Relaxed surfaces of ThAcRh2 (Pmmn)

Miller indices refer to the conventional cell with roughly a = 4.0 Å, b = 4.3 Å, c = 11.4 Å. A slab's termination, or an adsorbate's site, needn't be the most stable one. Unless it was free, the lattice is the bulk crystal's, which may come from another functional.

A (001) slab (2 Ac, 4 Rh and 2 Th atoms), relaxed in r2SCAN:
8
Lattice="3.9854 0 0 0 4.3123 0 0 0 24.4749" pbc="T T F"
Ac 0.996 3.234 7.88
Rh 2.989 1.078 8.697
Rh 2.989 3.234 10.638
Th 0.996 1.078 11
Th 2.989 3.234 13.475
Rh 0.996 1.078 13.837
Rh 0.996 3.234 15.778
Ac 2.989 1.078 16.595

A (111) slab (8 Ac, 16 Rh and 8 Th atoms), relaxed in r2SCAN:
32
Lattice="5.8719 0 0 2.7049 11.8133 0 0 0 25.3338" pbc="T T F"
Ac 1.609 3.181 7.918
Rh 4.347 2.503 8.241
Rh 5.973 9.103 8.316
Th 3.044 9.435 8.308
Ac 4.711 6.051 8.579
Rh 1.95 6.941 8.84
Th 6.017 11.79 8.845
Rh 0.372 0.258 8.913
Rh 2 2.079 10.643
Rh 3.34 8.361 10.915
Ac 4.921 2.694 10.991
Th 6.242 8.7 11.001
Ac 2.012 5.339 11.455
Rh 4.954 5.99 11.568
Th 3.334 11.205 11.613
Rh 6.25 11.585 11.717
Rh 6.418 7.691 13.617
Th 3.462 8.07 13.72
Rh 5.009 1.472 13.766
Ac 2.079 2.123 13.879
Ac 5.042 4.769 14.343
Th 6.426 10.576 14.332
Rh 3.456 10.915 14.419
Rh 2.091 5.383 14.691
Rh 3.719 7.205 16.42
Rh 2.141 0.522 16.494
Th 6.651 7.486 16.489
Ac 5.252 1.412 16.755
Th 3.752 9.841 17.026
Rh 6.695 10.173 17.018
Rh 5.616 4.959 17.092
Ac 2.482 4.281 17.416

A (112) slab (10 Ac, 20 Rh and 10 Th atoms), relaxed in r2SCAN:
40
Lattice="5.8719 0 0 -0.462 12.8551 0 0 0 27.6785" pbc="T T F"
Ac 4.861 5.215 7.772
Rh 2.084 6.075 8.287
Rh 0.061 8.069 8.284
Th 3.037 8.467 8.299
Ac 4.697 0.961 9.077
Rh 1.577 0.19 9.29
Th 0.1 10.53 9.414
Rh 3.051 10.802 9.515
Ac 1.898 3.534 10.238
Rh 4.857 4.074 10.437
Rh 3.427 6.688 10.64
Th 0.422 7.023 10.818
Rh 4.715 12.146 11.577
Th 3.372 9.303 11.996
Ac 1.76 12.662 12.031
Rh 0.404 9.63 12.191
Ac 5.14 2.284 12.921
Rh 0.565 5.359 13.003
Rh 2.199 2.908 13.22
Th 3.501 5.683 13.168
Th 0.59 8.032 14.51
Rh 1.892 10.808 14.458
Rh 3.526 8.356 14.675
Ac 4.823 11.432 14.757
Rh 3.687 4.085 15.488
Ac 2.331 1.054 15.647
Th 0.719 4.412 15.683
Rh 5.248 1.569 16.102
Th 3.669 6.693 16.861
Rh 0.664 7.027 17.039
Rh 5.106 9.641 17.242
Ac 2.193 10.182 17.44
Rh 1.04 2.914 18.163
Th 3.991 3.185 18.264
Rh 2.976 0.67 18.389
Ac 5.266 12.755 18.601
Th 1.054 5.248 19.38
Rh 4.03 5.646 19.395
Rh 2.007 7.64 19.392
Ac 5.102 8.501 19.907

A (102) slab (8 Ac, 16 Rh and 8 Th atoms), relaxed in r2SCAN:
32
Lattice="4.3123 0 0 0 13.9471 0 0 0 28.6617" pbc="T T F"
Th 3.234 6.729 8.354
Rh 3.234 3.955 8.569
Ac 1.078 1.982 9.099
Ac 3.234 11.996 9.275
Rh 1.078 5.368 9.505
Rh 3.234 8.827 9.735
Rh 1.078 10.688 10.652
Rh 3.234 1.17 10.953
Th 1.078 7.56 11.231
Th 3.234 4.316 11.302
Ac 1.078 13.503 12.355
Rh 1.078 2.851 12.53
Ac 3.234 10.141 12.789
Rh 3.234 6.71 13.053
Rh 1.078 8.432 14.169
Th 3.234 2.063 14.292
Th 1.078 5.332 14.37
Rh 3.234 12.91 14.493
Rh 1.078 0.686 15.609
Ac 1.078 11.201 15.873
Rh 3.234 4.544 16.131
Ac 3.234 7.84 16.307
Th 1.078 3.079 17.36
Th 3.234 13.783 17.431
Rh 1.078 6.226 17.708
Rh 3.234 10.654 18.01
Rh 1.078 12.515 18.927
Rh 3.234 2.028 19.157
Ac 1.078 9.347 19.387
Ac 3.234 5.413 19.562
Rh 1.078 3.441 20.092
Th 1.078 0.666 20.308

A (011) slab (6 Ac, 12 Rh and 6 Th atoms), relaxed in r2SCAN:
24
Lattice="3.9854 0 0 0 12.2305 0 0 0 28.4623" pbc="T T F"
Rh 0.996 5.148 8.07
Th 2.989 3.532 8.849
Ac 2.989 7.238 9.515
Rh 2.989 1.339 10.045
Ac 0.996 11 10.655
Rh 0.996 4.874 10.792
Rh 0.996 7.793 11.636
Th 0.996 2.314 11.884
Rh 2.989 12.126 12.534
Th 2.989 5.42 12.796
Ac 2.989 9.1 13.547
Rh 2.989 2.622 13.971
Rh 0.996 6.501 14.491
Ac 0.996 0.023 14.915
Th 0.996 3.703 15.667
Rh 0.996 9.227 15.928
Th 2.989 6.809 16.579
Rh 2.989 1.329 16.826
Rh 2.989 4.249 17.671
Ac 2.989 10.353 17.807
Rh 0.996 7.784 18.417
Ac 0.996 1.884 18.947
Th 0.996 5.591 19.614
Rh 2.989 3.975 20.393

A (110) slab (8 Ac, 16 Rh and 8 Th atoms), relaxed in r2SCAN with the first 16 atoms held:
32
Lattice="5.8719 0 0 0 11.445 0 0 0 26.044" pbc="T T F"
Rh 1.93 3.65 10.827
Ac 4.866 4.337 10.827
Ac 1.93 7.108 10.827
Rh 4.866 7.795 10.827
Th 0.578 1.238 12.29
Rh 3.513 1.598 12.29
Rh 0.578 9.847 12.29
Th 3.513 10.207 12.29
Rh 5.097 3.65 13.754
Ac 2.161 4.337 13.754
Ac 5.097 7.108 13.754
Rh 2.161 7.795 13.754
Th 3.744 1.238 15.217
Rh 0.809 1.598 15.217
Rh 3.744 9.847 15.217
Th 0.809 10.207 15.217
Ac 1.458 4.185 7.876
Ac 4.394 7.26 7.876
Rh 4.282 3.615 8.23
Rh 1.346 7.83 8.23
Th 3.379 1.204 9.374
Rh 0.401 1.529 9.433
Rh 3.337 9.916 9.433
Th 0.443 10.241 9.374
Rh 2.204 3.565 16.778
Ac 5.173 4.332 16.847
Ac 2.237 7.113 16.847
Rh 5.14 7.88 16.778
Rh 4.149 1.479 17.904
Rh 1.213 9.966 17.904
Th 1.288 1.26 17.994
Th 4.224 10.185 17.994

A (010) slab (6 Ac, 12 Rh and 6 Th atoms), relaxed in r2SCAN:
24
Lattice="3.9854 0 0 0 11.445 0 0 0 26.5808" pbc="T T F"
Ac 2.989 7.483 7.816
Th 0.996 1.189 7.946
Rh 2.989 3.014 7.863
Rh 0.996 10.074 8.172
Ac 0.996 4.37 9.947
Rh 0.996 7.706 9.891
Rh 2.989 1.606 10.22
Th 2.989 10.289 10.213
Ac 2.989 7.024 12.137
Rh 2.989 3.786 12.223
Th 0.996 1.341 12.289
Rh 0.996 9.782 12.253
Rh 2.989 1.663 14.328
Th 2.989 10.104 14.291
Ac 0.996 4.421 14.444
Rh 0.996 7.659 14.358
Th 0.996 1.156 16.368
Rh 0.996 9.839 16.36
Ac 2.989 7.075 16.634
Rh 2.989 3.739 16.69
Rh 2.989 1.371 18.408
Th 2.989 10.256 18.634
Rh 0.996 8.431 18.718
Ac 0.996 3.962 18.764
